Relaxed structures: amorphous Si80Sr20 oxide

A learned potential made each cell by melting and quenching, and DFT then relaxed it at 0 K.

A cell of the glass, with its volume free (O63Si28Sr7), relaxed in r2SCAN+rVV10:
98
Lattice="11.1725 0 0 0 11.1725 0 0 0 11.1725" pbc="T T T"
O 3.924 6.418 0.029
O 8.262 3.387 0.26
O 3.296 0.554 0.46
O 6.212 7.644 0.539
O 0.585 0.187 0.602
Si 1.861 1.212 0.76
O 2.457 4.374 0.894
O 9.222 9.57 0.854
O 8.071 0.823 1.147
O 4.446 9.502 1.116
Si 9.785 8.065 1.25
Si 8.027 2.41 1.578
Si 5.741 8.714 1.68
Si 8.35 10.531 1.869
O 0.064 4.01 1.994
O 0.046 8.015 1.978
O 1.927 2.147 2.069
O 6.532 2.794 2.093
O 6.911 9.783 2.07
Si 1.657 3.776 2.152
O 8.62 7.477 2.219
O 7.069 5.369 2.596
O 9.113 2.787 2.692
O 4.695 4.494 2.95
O 5.153 7.945 2.958
Si 6.241 4.065 3.074
Si 8.226 6.29 3.232
O 2.398 8.425 3.163
O 9.227 10.828 3.16
Si 10.177 3.886 3.285
O 9.497 5.349 3.441
Si 0.783 8.148 3.438
O 2.173 4.499 3.478
Si 3.822 8.067 3.919
O 0.239 9.613 3.965
Si 3.604 4.978 4.056
O 3.667 6.528 4.45
O 0.513 7.054 4.521
Si 10.109 10.492 4.486
O 6.7 3.641 4.571
O 7.721 6.927 4.634
O 10.828 3.58 4.676
O 7.418 0.988 5.04
O 4.091 9.229 4.983
Sr 2.126 10.669 5.247
O 10.871 0.416 5.332
O 3.904 4.125 5.365
O 9.071 9.595 5.373
Si 6.774 2.318 5.548
O 2.56 1.787 5.744
O 5.201 1.886 5.886
Sr 5.966 10.484 6.034
Si 3.805 2.689 6.094
Si 7.59 6.698 6.226
Sr 10.913 5.744 6.287
Sr 0.294 2.316 6.498
O 8.234 5.262 6.58
O 6.042 6.843 6.651
O 7.343 2.85 7.01
O 8.524 7.737 7.026
Si 8.972 9.311 6.969
O 1.504 4.455 7.301
O 10.498 9.351 7.546
O 3.82 3.292 7.645
Si 8.331 3.989 7.594
O 3.71 6.034 7.625
O 1.963 9.447 7.63
O 9.852 3.569 7.732
O 7.905 10.233 7.705
O 4.016 11.144 7.672
Si 4.954 7.034 7.833
O 4.47 8.571 7.793
Si 2.915 4.652 7.959
Si 3.482 9.77 8.26
Si 0.582 9.598 8.497
O 10.78 6.199 8.786
O 0.592 11.136 9.028
O 7.896 4.479 9.109
O 5.683 6.797 9.255
Sr 4.115 1.835 9.485
Sr 7.683 0.505 9.645
O 2.918 4.556 9.604
O 0.55 8.598 9.746
O 6.278 2.56 9.92
O 3.266 9.747 9.884
Sr 10.446 4.047 10.042
Si 0.041 7.078 10.015
O 9.931 1.539 10.09
Si 0.153 0.864 10.306
Si 7.058 3.852 10.368
O 5.486 11.061 10.35
O 1.398 2.031 10.517
O 1.265 6.292 10.801
Si 5.513 6.478 10.831
Si 2.644 5.477 10.916
Si 4.203 10.452 11.033
O 6.184 5.025 11.066
O 9.961 7.172 11.08

A cell of the glass, with its volume free (O63Si28Sr7), relaxed in r2SCAN+rVV10:
98
Lattice="11.1588 0 0 0 11.1588 0 0 0 11.1588" pbc="T T T"
O 7.73 1.25 0.075
Sr 11.121 2.936 0.099
O 6.882 8.657 0.325
O 1.664 10.819 0.417
O 9.294 7.731 0.657
Si 4.682 6.319 0.807
Si 2.341 1.141 0.893
O 4.225 7.87 0.883
O 3.895 0.736 1.041
O 3.417 5.31 1.024
O 5.7 2.323 1.342
Si 8.148 8.691 1.32
Si 8.286 0.665 1.505
O 8.774 10.203 1.491
O 5.919 6.04 1.838
O 0.969 4.453 1.856
O 5.244 10.17 1.931
Si 5.278 0.704 2.011
O 9.517 1.526 2.061
O 1.406 1.612 2.103
Si 2.306 5.176 2.23
Si 4.349 8.892 2.173
O 6.976 0.651 2.479
O 2.778 9.21 2.588
Sr 11.146 10.89 2.602
O 7.646 8.019 2.699
O 2.041 6.681 2.784
Si 6.389 7.052 3.054
O 5.051 7.929 3.321
O 3.168 4.474 3.443
Si 1.938 8.116 3.437
O 4.732 1.152 3.485
Sr 10.948 3.127 3.496
O 0.316 8.467 3.592
O 8.715 4.235 3.662
Sr 6.592 2.945 3.755
O 6.934 6.125 4.266
O 9.625 6.622 4.426
O 10.867 1.016 4.611
Si 8.437 5.504 4.565
Si 10.486 7.911 4.819
O 2.551 8.236 4.915
Si 5.003 0.586 5.003
Si 3.36 4.42 5.029
O 5.362 10.15 4.965
O 9.517 9.167 5.152
O 4.565 3.438 5.535
O 6.231 1.401 5.635
O 3.638 5.884 5.625
O 3.537 0.962 5.674
O 2.203 3.461 5.733
Si 10.26 1.317 6.025
O 0.331 7.517 6.047
O 8.316 5.038 6.134
O 9.827 2.888 6.191
O 8.896 0.416 6.297
O 5.253 7.946 6.348
Si 1.758 8.28 6.316
Si 3.416 2.423 6.352
Si 5.721 9.512 6.437
Si 8.932 9.94 6.467
O 1.424 9.82 6.62
O 7.399 9.506 6.725
Si 4.148 6.876 6.797
Si 9.228 4.105 7.081
O 0.146 0.951 7.219
O 2.77 7.58 7.374
O 5.023 10.456 7.49
O 10.131 9.778 7.595
Si 0.42 10.574 7.635
O 10.384 5.011 7.737
O 3.483 2.358 7.918
Sr 6.879 1.074 7.953
O 4.825 5.965 7.978
O 8.294 3.464 8.302
O 1.24 10.573 9.022
O 7.313 5.724 9.086
Si 5.87 6.444 9.142
O 6.046 8.025 9.115
Si 10.808 5.436 9.27
Sr 3.906 0.264 9.396
O 10.559 7.023 9.469
O 8.556 8.797 9.546
Sr 3.306 3.945 9.711
Si 8.073 4.416 9.659
O 1.005 4.788 9.727
O 6.459 10.583 9.682
O 5.557 2.153 9.8
Si 6.978 9.131 9.912
O 9.575 4.739 10.18
Si 9.847 8.186 10.333
O 10.584 0.739 10.53
O 5.108 5.891 10.467
Si 0.456 10.723 10.473
O 10.985 9.251 10.707
O 2.253 2.1 10.758
O 7.285 3.765 10.88
Si 6.494 2.33 11.078

A cell of the glass, with its volume free (O63Si28Sr7), relaxed in r2SCAN+rVV10:
98
Lattice="11.3255 0 0 0 11.3255 0 0 0 11.3255" pbc="T T T"
Si 7.07 2.303 0.007
O 5.052 10.376 0.018
O 0.351 6.388 0.141
O 9.106 9.816 0.1
Si 10.938 4.881 0.229
O 1.948 2.379 0.514
O 9.389 5.342 0.521
O 6.118 1.261 0.853
Sr 1.576 0.101 1.043
O 7.735 3.22 1.21
Si 9.427 9.026 1.416
Si 5.449 11.208 1.392
O 0.239 4.139 1.514
Si 0.366 7.211 1.549
O 11.028 8.703 1.479
O 8.539 7.686 1.609
Si 1.65 3.356 1.714
O 2.878 4.465 1.731
Si 9.111 6.178 1.894
O 5.627 4.639 2.003
O 1.901 7.363 1.958
O 6.645 10.253 2.105
O 4.147 0.047 2.304
Si 7.106 4.075 2.396
O 10.605 6.441 2.537
Si 4.164 4.716 2.667
O 8.031 5.376 2.764
O 9.266 9.947 2.848
O 1.447 2.658 3.19
O 0.691 10.688 3.236
O 3.994 6.224 3.278
Si 2.703 7.26 3.367
Si 7.568 10.339 3.434
O 7.026 3.179 3.733
O 4.146 3.605 3.826
O 7.413 0.538 3.926
O 3.328 8.611 3.86
Si 10.775 9.992 3.904
O 1.599 6.555 4.348
Sr 3.041 10.894 4.424
Si 7.739 2.001 4.545
O 11.094 8.526 4.524
O 9.346 2.04 4.557
O 7.369 9.299 4.599
Si 0.917 2.929 4.716
O 11.076 4.031 4.846
Sr 5.488 7.846 4.839
O 10.047 10.832 5.08
O 0.436 1.491 5.309
Si 0.529 7.309 5.309
Si 3.815 3.359 5.369
Si 10.211 1.085 5.584
O 2.234 3.282 5.591
O 4.562 1.965 5.766
O 8.579 4.941 5.913
O 10.767 6.324 5.935
O 4.599 9.619 6.046
O 7.153 2.063 6.054
Si 10.229 4.759 6.063
O 4.393 4.562 6.243
O 1.427 7.858 6.558
O 6.328 6.165 6.732
Si 5.793 1.719 6.823
O 9.588 1.054 7.01
Sr 8.273 10.266 7.005
O 3.246 0.188 7.208
Si 7.851 5.618 7.243
O 3.908 6.975 7.172
O 5.881 0.162 7.295
Si 4.87 5.679 7.29
Si 4.542 10.501 7.335
O 10.496 4.175 7.501
Si 2.322 6.993 7.643
O 8.647 6.812 7.888
O 1.829 5.535 7.991
O 5.543 2.6 8.132
O 7.453 4.426 8.342
O 1.418 1.835 8.428
Si 2.238 0.507 8.482
O 1.412 10.423 8.546
O 4.943 5.014 8.778
Sr 10.793 6.285 8.771
O 4.519 9.767 8.801
O 9.43 10.367 8.895
Si 6.111 3.84 9.022
O 2.1 7.861 8.995
Sr 10.18 2.057 9.094
Sr 2.258 3.698 9.572
Si 1.458 9.2 9.6
O 3.296 0.515 9.795
O 11.279 8.904 10.096
O 11.203 4.187 10.17
Si 10.208 10.253 10.243
Si 3.952 10.386 10.204
O 8.107 1.766 10.298
O 6.058 3.41 10.56
O 11.119 0.128 10.776
O 2.584 9.606 10.755
